Relaxed point defects in BiIn3S4 (Cc)

Each is one defect in a periodic cell, named by the atoms that it adds and removes. Nearby atoms may have rearranged, and its site needn't be the most stable one. Unless it was free, the lattice is the bulk crystal's, which may come from another functional.

F in place of one S atom (Bi6FIn18S23, charge +1), loosely relaxed in r2SCAN+rVV10:
48
Lattice="4.866 -3.5739 8.4573 -1.8342 7.1478 8.5003 -8.5344 -3.5739 8.5433" pbc="T T T"
Bi -0.917 -0.619 4.311
S -1.976 -1.977 6.32
In 2.604 -2.747 6.614
In -1.015 2.768 6.603
In -4.077 0.822 6.708
S 1.169 -0.688 7.038
Bi -1.813 0.603 8.543
S 0.271 -2.834 9.585
In 1.691 -0.597 9.599
S -6.359 0.708 9.552
In -4.969 3.001 9.645
F -3.858 -2.228 9.697
S 3.849 -1.667 10.436
S -2.826 1.952 10.538
In 1.749 -4.379 10.889
In -1.872 4.363 10.946
In -5.042 -0.815 10.982
In -1.774 -2.854 11.098
S -6.477 -2.847 11.342
S 0.312 0.714 11.33
Bi -2.743 -0.518 12.677
S -4.625 -5.132 13.313
S 2.117 -1.591 13.323
S -4.626 1.965 13.369
S -0.645 -4.282 13.766
S -0.657 2.824 13.802
In -5.941 -2.963 13.922
S -7.341 -0.706 13.926
In 0.79 0.607 13.867
In -5.916 4.182 13.856
S -3.759 -1.915 14.668
S 2.974 1.618 14.689
In -2.845 -4.364 15.061
In -2.83 2.761 15.108
In -5.933 0.866 15.274
S -0.629 -0.672 15.541
S -7.221 3.036 15.739
Bi -3.662 -6.542 16.94
Bi -3.62 0.61 16.991
S -5.483 -2.014 17.59
S 1.264 1.589 17.593
S -8.228 0.735 18.143
In -6.846 2.964 18.281
S -4.636 2.012 18.985
In -3.72 -2.834 19.317
In -6.771 -0.827 19.441
S -1.543 0.707 19.792
Bi -4.482 -0.67 21.221

F in place of one S atom (Bi6FIn18S23, charge -1), loosely relaxed in r2SCAN+rVV10:
48
Lattice="4.866 -3.5739 8.4573 -1.8342 7.1478 8.5003 -8.5344 -3.5739 8.5433" pbc="T T T"
Bi -0.976 -0.501 4.429
S -1.94 -1.942 6.444
In 2.639 -2.723 6.591
S 1.244 -0.626 6.915
In -4.087 0.796 6.902
In -0.73 2.633 6.906
Bi -2.034 0.209 8.904
S 0.236 -2.812 9.499
F -3.612 -2.606 9.471
In 1.624 -0.592 9.541
S -6.5 0.829 9.636
S 0.206 4.319 9.643
In -5.013 3.107 9.707
S 3.78 -1.618 10.468
S -2.825 2.153 10.519
In 1.652 2.776 10.943
In 1.706 -4.245 10.96
In -1.942 -3.1 10.971
In -1.901 4.51 11.041
S -6.423 -2.963 11.264
In -5.4 -0.609 11.358
S 0.371 0.646 11.43
Bi -2.633 -0.468 12.021
S -4.493 -5.15 13.343
S -4.6 2.15 13.306
S -7.143 -0.659 13.53
S 2.162 -1.612 13.597
In -5.791 -2.934 13.836
S -0.626 2.812 13.833
S -0.636 -4.283 13.911
In -5.915 4.271 13.906
In 0.881 0.597 13.989
S -3.658 -1.887 14.596
S 2.986 1.71 14.732
In -5.911 0.88 15.056
In -2.805 2.721 15.15
In -2.855 -4.237 15.224
S -0.609 -0.655 15.63
S -7.261 2.953 15.658
Bi -3.678 0.349 16.799
Bi -3.696 -6.52 16.978
S -5.63 -1.96 17.586
S 1.229 1.733 17.686
In -6.822 2.883 18.172
S -4.695 1.72 18.857
In -3.866 -2.746 19.385
S -1.591 0.831 19.798
Bi -4.619 -0.541 21.249

F in place of one S atom (Bi6FIn18S23, atomic moments summing to 0.6 μB), loosely relaxed in r2SCAN+rVV10:
48
Lattice="4.866 -3.5739 8.4573 -1.8342 7.1478 8.5003 -8.5344 -3.5739 8.5433" pbc="T T T"
Bi -0.907 -0.639 4.301
S -1.986 -1.98 6.316
In 2.644 -2.765 6.622
In -1.002 2.772 6.649
In -4.081 0.817 6.702
S 1.186 -0.707 7.036
Bi -1.837 0.582 8.559
S -6.365 0.698 9.527
S 0.25 -2.82 9.617
In 1.689 -0.606 9.594
In -4.987 3.008 9.603
S 0.286 4.283 9.597
F -3.877 -2.229 9.707
S 3.85 -1.666 10.436
S -2.846 1.961 10.533
In 1.755 -4.373 10.875
In -1.884 4.351 10.932
In -5.053 -0.824 10.989
In -1.773 -2.903 11.203
S 0.318 0.716 11.326
S -6.484 -2.867 11.368
Bi -2.734 -0.457 12.629
S -4.589 -5.134 13.336
S 2.142 -1.593 13.342
S -4.632 1.977 13.369
S -0.66 -4.277 13.757
S -0.655 2.828 13.818
In -5.947 4.18 13.836
In -5.927 -2.962 13.932
S -7.343 -0.708 13.939
In 0.801 0.605 13.85
S -3.758 -1.885 14.64
S 2.975 1.616 14.682
In -2.843 -4.299 15.112
In -2.838 2.776 15.118
In -5.931 0.87 15.275
S -0.641 -0.672 15.499
S -7.228 3.031 15.754
Bi -3.619 -6.531 16.951
Bi -3.611 0.608 16.971
S -5.489 -2.018 17.582
S 1.264 1.589 17.575
In -6.86 2.955 18.28
S -4.652 1.989 18.979
In -3.718 -2.832 19.309
In -6.755 -0.819 19.437
S -1.551 0.716 19.743
Bi -4.453 -0.665 21.22

Br in place of one S atom (Bi6BrIn18S23, charge +1), loosely relaxed in r2SCAN+rVV10:
48
Lattice="4.866 -3.5739 8.4573 -1.8342 7.1478 8.5003 -8.5344 -3.5739 8.5433" pbc="T T T"
Bi -0.867 -0.626 4.265
S -1.938 -1.987 6.23
In -0.978 2.849 6.538
In 2.636 -2.767 6.648
In -3.992 0.831 6.672
S 1.173 -0.724 7.067
Bi -1.706 0.734 8.471
Br -3.667 -1.885 9.128
In 1.662 -0.613 9.639
S -6.431 0.759 9.629
In -5.004 3.001 9.622
S 0.246 4.289 9.578
S 0.244 -2.851 9.67
S 3.852 -1.642 10.45
S -2.855 1.928 10.488
In 1.767 -4.386 10.906
In -1.925 4.329 10.924
In -5.151 -0.681 11.182
In -1.692 -3.014 11.316
S 0.249 0.698 11.342
S -6.429 -2.867 11.37
Bi -2.75 -0.617 12.765
S 2.14 -1.558 13.274
S -4.581 -5.134 13.366
S -4.574 1.941 13.362
S -0.628 -4.301 13.807
S -7.292 -0.728 13.845
S -0.636 2.832 13.819
In 0.785 0.609 13.866
In -5.899 4.13 13.863
In -5.931 -2.996 13.954
S 2.948 1.66 14.683
S -3.768 -1.934 14.778
In -2.815 -4.364 15.138
In -2.807 2.764 15.125
In -5.895 0.816 15.234
S -0.623 -0.711 15.518
S -7.277 2.908 15.644
Bi -3.645 -6.545 16.991
Bi -3.619 0.606 17.004
S -5.561 -1.999 17.611
S 1.221 1.583 17.571
In -6.915 2.891 18.242
S -4.689 1.951 18.996
In -3.79 -2.775 19.343
In -6.854 -0.829 19.462
S -1.538 0.712 19.818
Bi -4.559 -0.592 21.213

Br in place of one S atom (Bi6BrIn18S23, charge -1), loosely relaxed in r2SCAN+rVV10:
48
Lattice="4.866 -3.5739 8.4573 -1.8342 7.1478 8.5003 -8.5344 -3.5739 8.5433" pbc="T T T"
Bi -0.891 -0.651 4.274
S -1.936 -1.982 6.29
In 2.703 -2.77 6.646
In -0.958 2.846 6.614
In -4.03 0.874 6.69
S 1.206 -0.733 7.047
Bi -1.763 0.699 8.515
Br -3.798 -1.9 9.132
In 1.675 -0.635 9.61
S -6.486 0.766 9.551
In -5.065 3.03 9.556
S 0.191 4.23 9.62
S 0.222 -2.825 9.682
S 3.851 -1.657 10.46
S -2.898 1.949 10.501
In 1.733 -4.384 10.905
In -1.972 4.321 10.936
In -5.274 -0.676 11.231
S 0.268 0.686 11.318
In -1.717 -3.015 11.428
S -6.473 -2.941 11.421
Bi -2.747 -0.426 12.62
S 2.178 -1.556 13.313
S -4.473 -5.114 13.436
S -4.565 1.984 13.39
In 0.793 0.611 13.819
S -0.628 2.859 13.83
S -0.63 -4.302 13.875
S -7.295 -0.728 13.864
In -5.954 4.155 13.916
In -5.873 -2.987 13.967
S -3.746 -1.836 14.67
S 2.94 1.652 14.673
In -5.868 0.798 15.24
In -2.796 2.792 15.155
In -2.787 -4.218 15.337
S -0.686 -0.664 15.406
S -7.291 2.849 15.702
Bi -3.606 -6.584 17.023
Bi -3.584 0.608 16.985
S -5.57 -1.996 17.59
S 1.212 1.597 17.564
In -6.952 2.841 18.276
S -4.701 1.93 18.99
In -3.805 -2.779 19.334
In -6.819 -0.826 19.472
S -1.559 0.709 19.813
Bi -4.511 -0.573 21.225

Br in place of one S atom (Bi6BrIn18S23, atomic moments summing to 0.7 μB), loosely relaxed in r2SCAN+rVV10:
48
Lattice="4.866 -3.5739 8.4573 -1.8342 7.1478 8.5003 -8.5344 -3.5739 8.5433" pbc="T T T"
Bi -0.87 -0.645 4.255
S -1.946 -1.995 6.231
In -0.979 2.844 6.576
In 2.657 -2.78 6.653
In -4.002 0.82 6.687
S 1.181 -0.733 7.057
Bi -1.715 0.717 8.49
Br -3.711 -1.905 9.122
In 1.667 -0.619 9.622
S -6.449 0.752 9.606
In -5.024 3.004 9.595
S 0.226 4.238 9.598
S 0.24 -2.841 9.676
S 3.851 -1.647 10.454
S -2.874 1.923 10.495
In 1.765 -4.394 10.887
In -1.94 4.31 10.925
In -5.168 -0.688 11.183
S 0.264 0.687 11.34
In -1.694 -3.029 11.371
S -6.438 -2.886 11.394
Bi -2.738 -0.54 12.711
S 2.153 -1.574 13.296
S -4.554 -5.142 13.388
S -4.589 1.946 13.365
S -0.63 -4.315 13.824
S -0.641 2.826 13.833
S -7.307 -0.736 13.865
In 0.783 0.593 13.856
In -5.933 4.123 13.863
In -5.917 -2.998 13.954
S -3.765 -1.906 14.725
S 2.941 1.645 14.682
In -2.82 2.77 15.134
In -2.814 -4.311 15.186
In -5.895 0.807 15.242
S -0.645 -0.717 15.487
S -7.292 2.884 15.671
Bi -3.616 -6.545 17
Bi -3.615 0.606 16.991
S -5.554 -2.003 17.603
S 1.227 1.568 17.555
In -6.943 2.855 18.255
S -4.699 1.939 18.994
In -3.793 -2.785 19.342
In -6.825 -0.838 19.473
S -1.55 0.713 19.786
Bi -4.53 -0.606 21.224

Pb in place of one In atom (Bi6In17PbS24, charge +1), relaxed in r2SCAN+rVV10:
48
Lattice="4.866 -3.5739 8.4573 -1.8342 7.1478 8.5003 -8.5344 -3.5739 8.5433" pbc="T T T"
Bi -0.916 -0.582 4.246
S -1.931 -1.951 6.254
In 2.592 -2.71 6.64
In -4.124 0.855 6.611
Pb -0.857 2.873 6.85
S 1.168 -0.63 7.036
Bi -2.091 0.063 8.502
S -3.593 -1.899 9.247
S 0.257 -2.814 9.606
In 1.7 -0.59 9.612
S -6.438 0.749 9.591
S 0.231 4.276 9.64
In -4.995 2.955 9.664
S -2.843 1.824 10.407
S 3.856 -1.633 10.477
In 1.713 -4.396 10.882
In -1.946 4.26 11.003
In -1.84 -2.834 11.087
In -5.046 -0.709 11.055
S -6.398 -2.845 11.305
S 0.283 0.685 11.342
Bi -2.748 -0.562 12.796
S -4.61 -5.121 13.35
S 2.226 -1.55 13.411
S -4.549 2.051 13.351
S -7.259 -0.669 13.748
S -0.674 -4.319 13.784
S -0.64 2.847 13.814
In -5.913 -2.948 13.893
In 0.816 0.629 13.864
In -5.931 4.186 13.895
S 2.936 1.747 14.661
S -3.764 -1.933 14.782
In -2.846 -4.375 15.137
In -2.791 2.759 15.148
In -5.856 0.849 15.16
S -0.617 -0.661 15.522
S -7.281 2.916 15.667
Bi -3.698 -6.555 16.987
Bi -3.651 0.586 16.996
S -5.519 -1.99 17.625
S 1.233 1.536 17.615
In -6.911 2.868 18.217
S -4.682 1.976 18.98
In -3.742 -2.777 19.398
In -6.827 -0.842 19.467
S -1.558 0.705 19.812
Bi -4.547 -0.544 21.197

Pb in place of one In atom (Bi6In17PbS24, charge -1), relaxed in r2SCAN+rVV10:
48
Lattice="4.866 -3.5739 8.4573 -1.8342 7.1478 8.5003 -8.5344 -3.5739 8.5433" pbc="T T T"
Bi -0.928 -0.542 4.326
S -1.938 -1.948 6.31
In -4.005 0.805 6.771
S 1.251 -0.751 7.021
Pb -0.859 2.898 7.01
Bi -1.882 0.238 8.625
S -3.863 -2.181 9.09
S 0.263 -2.837 9.574
In 1.716 -0.609 9.596
S -6.436 0.725 9.632
S 0.22 4.303 9.634
In -4.949 2.95 9.667
S 3.857 -1.646 10.51
S -2.783 1.94 10.486
In -1.974 -2.814 10.843
In 1.704 -4.378 10.93
In -5.094 -0.918 10.95
In -1.956 4.346 11.033
S 0.292 0.65 11.339
S -6.463 -2.998 11.471
Bi -2.756 -0.582 12.631
S -4.474 -5.169 13.391
S -4.465 2.032 13.365
S 2.226 -1.514 13.496
S -0.585 -4.298 13.827
S -7.22 -0.742 13.813
S -0.654 2.834 13.848
In 0.812 0.617 13.891
In -5.919 4.159 13.895
In -5.878 -2.963 13.959
S 2.837 1.893 14.626
S -3.696 -1.95 14.706
In -5.838 0.833 15.123
In 0.879 4.344 15.123
In -2.744 -4.358 15.18
In -2.789 2.787 15.203
S -7.382 2.808 15.432
S -0.595 -0.697 15.573
Bi -3.637 -6.533 17.03
Bi -3.646 0.558 16.989
S -5.51 -2.018 17.619
S 1.228 1.601 17.63
In -6.929 2.868 18.156
S -4.679 1.88 18.989
In -6.847 -0.856 19.444
In -3.733 -2.776 19.496
S -1.523 0.672 19.803
Bi -4.6 -0.424 21.184

Pb in place of one In atom (Bi6In17PbS24, atomic moments summing to 0.7 μB), loosely relaxed in r2SCAN+rVV10:
48
Lattice="4.866 -3.5739 8.4573 -1.8342 7.1478 8.5003 -8.5344 -3.5739 8.5433" pbc="T T T"
Bi -0.927 -0.56 4.272
S -1.944 -1.944 6.268
In 2.628 -2.733 6.641
In -4.081 0.831 6.669
Pb -0.882 2.886 6.935
S 1.191 -0.672 7.036
Bi -1.993 0.139 8.566
S -3.705 -2.052 9.172
S 0.254 -2.816 9.593
In 1.697 -0.592 9.616
S -6.431 0.745 9.606
S 0.248 4.336 9.632
In -4.967 2.958 9.656
S -2.811 1.877 10.437
S 3.854 -1.633 10.481
In 1.713 -4.384 10.889
In -1.905 -2.844 10.992
In -5.053 -0.82 10.978
In -1.935 4.309 11
S 0.276 0.682 11.34
S -6.453 -2.897 11.396
Bi -2.758 -0.563 12.727
S -4.571 -5.137 13.367
S 2.219 -1.524 13.436
S -4.523 2.032 13.359
S -0.652 -4.298 13.776
S -7.272 -0.689 13.796
S -0.648 2.848 13.829
In -5.914 -2.943 13.924
In 0.811 0.635 13.874
In -5.928 4.178 13.883
S 2.909 1.801 14.638
S -3.745 -1.932 14.747
In -2.813 -4.365 15.143
In -5.864 0.851 15.156
In -2.802 2.776 15.168
S -0.609 -0.674 15.539
S -7.335 2.881 15.547
Bi -3.672 -6.548 16.997
Bi -3.65 0.567 16.996
S -5.529 -1.992 17.621
S 1.234 1.572 17.609
In -6.887 2.931 18.177
S -4.68 1.909 19
In -3.744 -2.76 19.42
In -6.853 -0.829 19.451
S -1.536 0.69 19.802
Bi -4.584 -0.475 21.176

Ca in place of one In atom (Bi6CaIn17S24, charge +1), loosely relaxed in r2SCAN+rVV10:
48
Lattice="4.866 -3.5739 8.4573 -1.8342 7.1478 8.5003 -8.5344 -3.5739 8.5433" pbc="T T T"
Bi -1.008 -0.404 4.258
S -2.377 2.064 5.466
S -1.973 -1.939 6.214
In 2.556 -2.718 6.617
In -4.261 0.835 6.662
S 1.126 -0.625 7.006
Ca -0.56 3.52 6.987
Bi -2.177 -0.041 8.369
S -3.601 -2.007 9.252
S 0.226 -2.833 9.559
In 1.703 -0.633 9.578
S -6.437 0.726 9.597
In -4.953 2.909 9.666
S 0.149 4.214 9.651
S -2.765 1.848 10.307
S 3.838 -1.611 10.554
In 1.671 -4.41 10.857
In 1.642 2.638 10.891
In -1.853 -2.873 11.079
In -5.079 -0.784 11.052
In -2.021 4.28 11.128
S -6.416 -2.928 11.255
S 0.348 0.545 11.444
Bi -2.742 -0.583 12.744
S -4.632 -5.131 13.334
S -4.448 2.08 13.311
S -7.134 -0.699 13.718
S -0.707 -4.362 13.757
S -0.667 2.838 13.791
In -5.921 -2.948 13.886
In 0.885 0.612 13.949
In -5.952 4.134 13.877
S 2.805 2.053 14.624
S -3.736 -1.964 14.749
In -2.878 -4.404 15.142
In -5.659 0.754 15.068
In -2.76 2.799 15.165
S -0.663 -0.635 15.519
S -7.277 2.727 15.605
Bi -3.783 -6.553 17.02
Bi -3.547 0.592 16.995
S -5.557 -2.025 17.59
S 1.215 1.54 17.613
In -6.933 2.808 18.157
S -4.697 1.936 18.941
In -3.752 -2.729 19.43
S -1.544 0.666 19.802
Bi -4.646 -0.374 21.1

Ca in place of one In atom (Bi6CaIn17S24, charge -1), relaxed in r2SCAN+rVV10:
48
Lattice="4.866 -3.5739 8.4573 -1.8342 7.1478 8.5003 -8.5344 -3.5739 8.5433" pbc="T T T"
Bi -0.975 -0.475 4.292
S -1.932 -1.905 6.297
In 2.663 -2.773 6.639
In -3.971 0.824 6.822
Ca -0.797 3.077 6.93
S 1.224 -0.698 7.001
Bi -1.827 0.386 8.698
S -3.906 -2.159 9.02
S 0.253 -2.833 9.518
S 0.155 4.247 9.526
In 1.688 -0.595 9.585
S -6.459 0.738 9.631
In -4.985 2.959 9.689
S 3.833 -1.638 10.511
S -2.831 1.949 10.581
In -2.014 -2.755 10.73
In 1.657 -4.372 10.915
In -5.103 -0.927 10.912
In 1.649 2.728 10.871
In -1.972 4.368 11.034
S -6.435 -3.022 11.421
S 0.303 0.641 11.38
Bi -2.765 -0.575 12.605
S -4.488 -5.183 13.402
S -4.459 2.066 13.356
S 2.263 -1.515 13.543
S -7.189 -0.745 13.786
S -0.644 2.831 13.847
S -0.574 -4.286 13.892
In -5.874 -2.957 13.928
In 0.816 0.581 13.914
In -5.914 4.185 13.922
S -3.697 -1.95 14.687
S 2.832 1.883 14.654
In -5.777 0.801 15.08
In -2.761 -4.347 15.186
In -2.781 2.836 15.191
S -7.389 2.751 15.402
S -0.62 -0.704 15.578
Bi -3.671 -6.521 17.031
Bi -3.622 0.592 16.986
S -5.528 -2.015 17.617
S 1.19 1.587 17.63
In -6.958 2.861 18.061
S -4.726 1.899 18.959
In -3.751 -2.769 19.508
S -1.565 0.685 19.833
Bi -4.651 -0.424 21.19

Ca in place of one In atom (Bi6CaIn17S24, atomic moments summing to 0.6 μB), loosely relaxed in r2SCAN+rVV10:
48
Lattice="4.866 -3.5739 8.4573 -1.8342 7.1478 8.5003 -8.5344 -3.5739 8.5433" pbc="T T T"
Bi -1.012 -0.404 4.287
S -2.486 2.127 5.244
S -1.955 -1.886 6.276
In 2.633 -2.748 6.613
In -4.081 0.856 6.725
S 1.187 -0.666 6.992
Ca -0.659 3.347 7.012
Bi -1.982 0.202 8.559
S -3.767 -2.107 9.098
S 0.242 -2.83 9.541
In 1.707 -0.612 9.576
S -6.445 0.725 9.611
S 0.149 4.25 9.605
In -4.976 2.927 9.684
S 3.836 -1.62 10.531
S -2.804 1.907 10.459
In 1.655 -4.398 10.897
In -1.957 -2.843 10.907
In 1.655 2.676 10.862
In -5.109 -0.902 10.961
In -2.004 4.344 11.119
S -6.447 -3.012 11.355
S 0.301 0.613 11.368
Bi -2.765 -0.576 12.669
S -4.418 2.101 13.349
S -4.509 -5.142 13.375
S -0.624 -4.308 13.835
S -7.156 -0.723 13.755
S -0.675 2.874 13.8
In -5.892 -2.956 13.904
In 0.832 0.616 13.896
In -5.936 4.166 13.924
S 2.778 2.002 14.644
S -3.71 -1.959 14.707
In -5.689 0.77 15.062
In -2.781 -4.363 15.201
In -2.76 2.857 15.209
S -0.635 -0.659 15.532
S -7.344 2.698 15.492
Bi -3.727 -6.538 17.031
Bi -3.546 0.6 16.98
S -5.532 -2.014 17.596
S 1.198 1.555 17.638
In -6.915 2.875 18.084
S -4.708 1.879 18.945
In -3.744 -2.743 19.498
S -1.548 0.67 19.839
Bi -4.668 -0.356 21.145

Pd in place of one In atom (Bi6In17PdS24, charge +1), relaxed in r2SCAN+rVV10:
48
Lattice="4.866 -3.5739 8.4573 -1.8342 7.1478 8.5003 -8.5344 -3.5739 8.5433" pbc="T T T"
Bi -1.005 -0.57 4.318
S -2.017 -2.177 6.171
In 2.55 -2.728 6.571
In -4.115 0.779 6.605
In -1.073 2.824 6.923
S 1.154 -0.679 7.087
Bi -1.942 0.401 8.482
S -3.618 4.877 9.149
S -6.435 0.724 9.419
S 0.313 -2.889 9.615
S -3.573 -1.67 9.636
In 1.724 -0.617 9.61
In -5.159 2.868 9.574
In -4.996 -3.902 9.881
S 3.907 -1.631 10.428
S -3.099 1.614 10.491
In 1.769 -4.495 10.818
In -1.877 4.304 11.084
In -1.696 -2.949 11.161
Pd -4.554 -0.269 11.198
S 0.285 0.71 11.258
S -6.038 -2.142 11.491
Bi -2.492 -0.756 12.941
S -4.825 1.609 13.193
S -4.73 -5.035 13.294
S 2.26 -1.618 13.375
S -0.692 -4.367 13.749
In 0.901 0.598 13.727
S -0.646 2.821 13.672
In -6.004 4.042 13.776
In -5.958 -2.847 13.977
S -7.505 -0.74 14.086
S 2.943 1.674 14.691
S -3.745 -1.958 14.863
In -2.862 2.541 14.874
In -2.873 -4.425 15.07
S -0.608 -0.656 15.293
In -6.054 0.816 15.314
S -7.215 3.025 15.738
Bi -3.714 -6.597 16.915
Bi -3.71 0.557 16.946
S -5.531 -1.957 17.629
S -8.234 0.942 18.262
S -4.664 2.014 18.937
In -3.642 -2.79 19.259
In -6.803 -0.742 19.447
S -1.595 0.682 19.77
Bi -4.493 -0.697 21.201

Pd in place of one In atom (Bi6In17PdS24, charge +3), loosely relaxed in r2SCAN+rVV10:
48
Lattice="4.866 -3.5739 8.4573 -1.8342 7.1478 8.5003 -8.5344 -3.5739 8.5433" pbc="T T T"
Bi -0.773 -0.765 4.337
S -2.021 -2.256 6.129
In -4.028 0.844 6.522
In -1.126 2.732 6.588
S 1.158 -0.792 6.997
Bi -1.842 0.47 8.435
S 0.313 -2.978 9.466
In 1.621 -0.601 9.497
In -5.142 2.559 9.676
S -6.256 0.299 9.791
S 3.751 -1.705 10.207
S -2.795 1.993 10.367
In 2.022 -4.356 10.76
S -3.284 -1.773 10.806
In -1.817 4.374 10.826
In -5.005 -4.16 10.88
In -1.453 -3.405 11.168
S 0.242 0.686 11.217
S -6.846 -2.671 11.688
Pd -6.394 -0.343 12.07
Bi -2.937 0.004 12.668
S -5.147 1.46 12.891
S 2.136 -1.523 13.18
S -4.517 -4.904 13.309
S -0.646 -4.147 13.461
In -6.005 4.202 13.546
In 0.849 0.633 13.814
S -0.629 2.775 13.824
In -5.892 -2.836 14.152
S -7.296 -0.693 14.256
S -3.675 -1.666 14.601
S 3.055 1.622 14.595
In 0.882 4.411 14.953
In -2.671 -4.161 15.25
In -6.073 1.207 15.404
S -7.23 3.348 15.469
S -0.533 -0.685 15.6
In -2.529 2.847 15.585
Bi -3.743 0.331 16.746
Bi -3.663 -6.786 16.859
S 1.534 1.741 17.428
S -5.571 -1.974 17.457
S -8.095 1 18.225
S -4.639 1.836 18.857
In -3.801 -2.905 19.139
In -6.822 -0.834 19.386
S -1.413 0.737 19.517
Bi -4.473 -0.715 21.052

Pd in place of one In atom (Bi6In17PdS24, charge -1), relaxed in r2SCAN+rVV10:
48
Lattice="4.866 -3.5739 8.4573 -1.8342 7.1478 8.5003 -8.5344 -3.5739 8.5433" pbc="T T T"
Bi -0.719 -0.843 4.313
S -2.003 -2.239 6.273
In 2.609 -2.702 6.623
In -4.099 0.775 6.743
In -1.031 2.699 6.659
S 1.206 -0.632 7.024
Bi -1.851 0.545 8.529
S 0.297 -2.813 9.602
In 1.675 -0.545 9.572
S -6.326 0.75 9.736
In -5.047 2.985 9.686
S -3.919 -1.675 9.825
In -5.104 -3.972 9.86
S 3.812 -1.568 10.434
S -2.811 1.997 10.469
In -1.857 4.357 10.755
In 1.831 -4.261 10.976
In -1.86 -2.823 10.972
S 0.309 0.748 11.312
Pd -4.647 -0.12 11.445
S -6.863 -3.127 11.453
Bi -2.527 -0.693 12.848
S -4.786 1.696 13.198
S 2.086 -1.65 13.331
S -4.545 -5.102 13.35
In -5.917 -2.911 13.773
In 0.83 0.562 13.842
S -0.589 2.805 13.801
In -5.992 4.098 13.819
S -0.668 -4.335 13.873
S -7.425 -0.73 13.917
S 2.971 1.591 14.714
S -3.778 -1.942 14.784
In -2.861 2.524 14.909
In -2.843 -4.342 15.177
In -6.029 0.803 15.276
S -0.573 -0.68 15.576
S -7.243 2.984 15.703
Bi -3.697 -6.505 16.997
Bi -3.71 0.537 16.953
S -5.497 -1.942 17.633
S 1.189 1.627 17.586
S -8.191 0.767 18.072
S -4.697 2.026 18.894
In -3.659 -2.774 19.335
In -6.789 -0.756 19.467
S -1.536 0.813 19.81
Bi -4.514 -0.679 21.252

Pd in place of one In atom (Bi6In17PdS24, atomic moments summing to 0.8 μB), loosely relaxed in r2SCAN+rVV10:
48
Lattice="4.866 -3.5739 8.4573 -1.8342 7.1478 8.5003 -8.5344 -3.5739 8.5433" pbc="T T T"
Bi -0.9 -0.699 4.281
S -1.978 -2.159 6.198
In 2.583 -2.759 6.63
In -4.095 0.802 6.63
In -1.07 2.834 6.832
S 1.181 -0.688 7.087
Bi -1.903 0.492 8.508
S -6.377 0.724 9.516
S 0.339 -2.869 9.604
S -3.55 -1.677 9.556
In 1.739 -0.601 9.625
In -5.116 2.918 9.572
In -4.995 -3.889 9.844
S 3.908 -1.621 10.467
S -2.982 1.79 10.504
In 1.774 -4.443 10.875
In -1.934 4.234 10.948
In -1.745 -2.906 11.046
Pd -4.636 -0.297 11.2
S 0.287 0.729 11.264
S -6.131 -2.291 11.485
Bi -2.583 -0.774 12.854
S -4.805 1.689 13.227
S -4.665 -5.111 13.345
S 2.194 -1.589 13.339
S -0.643 2.817 13.734
S -0.666 -4.365 13.802
In 0.857 0.59 13.762
In -5.976 4.064 13.805
In -5.954 -2.915 13.935
S -7.472 -0.744 14.046
S 2.927 1.695 14.684
S -3.764 -1.972 14.835
In -2.869 2.553 14.91
In -2.852 -4.414 15.116
In -6.04 0.814 15.301
S -0.623 -0.664 15.381
S -7.227 3.012 15.735
Bi -3.686 -6.574 16.977
Bi -3.706 0.548 16.954
S -5.498 -1.977 17.647
S 1.209 1.441 17.568
S -8.242 0.915 18.254
S -4.673 2.002 18.933
In -3.612 -2.788 19.327
In -6.803 -0.746 19.438
S -1.569 0.706 19.785
Bi -4.519 -0.661 21.203

Pd in place of one In atom (Bi6In17PdS24, charge +2, atomic moments summing to 0.8 μB), relaxed in r2SCAN+rVV10:
48
Lattice="4.866 -3.5739 8.4573 -1.8342 7.1478 8.5003 -8.5344 -3.5739 8.5433" pbc="T T T"
Bi -0.716 -0.727 4.324
S -1.982 -2.187 6.168
In 2.688 -2.709 6.451
In -4.056 0.857 6.522
In -1.109 2.69 6.662
S 1.177 -0.74 6.996
Bi -1.908 0.429 8.469
S 0.296 -2.962 9.506
In 1.64 -0.608 9.496
S -6.325 0.51 9.578
In -5.117 2.714 9.592
S 3.772 -1.694 10.207
S -2.834 1.973 10.395
In 2.031 -4.314 10.793
In -1.839 4.344 10.848
In -5.063 -4.309 10.869
S -3.256 -1.75 10.857
In -1.466 -3.399 11.236
S 0.236 0.65 11.23
S -6.776 -2.693 11.59
Pd -6.324 -0.297 11.912
Bi -2.888 0.021 12.707
S -5.057 1.492 12.975
S 2.174 -1.551 13.203
S -4.527 -4.918 13.313
S -0.67 -4.184 13.522
In -5.889 4.113 13.563
In 0.883 0.632 13.79
S -0.631 2.788 13.819
In -5.903 -2.793 14.055
S -7.386 -0.691 14.139
S -3.686 -1.693 14.625
S 3.054 1.608 14.632
In -2.674 -4.172 15.342
In -6.117 1.101 15.358
S -7.218 3.285 15.431
S -0.551 -0.632 15.498
In -2.553 2.844 15.578
Bi -3.692 -6.779 16.832
Bi -3.782 0.31 16.763
S -5.557 -1.977 17.498
S 1.467 1.676 17.463
S -8.138 0.889 18.188
S -4.641 1.838 18.87
In -3.753 -2.876 19.2
In -6.821 -0.873 19.417
S -1.412 0.782 19.565
Bi -4.49 -0.686 21.101
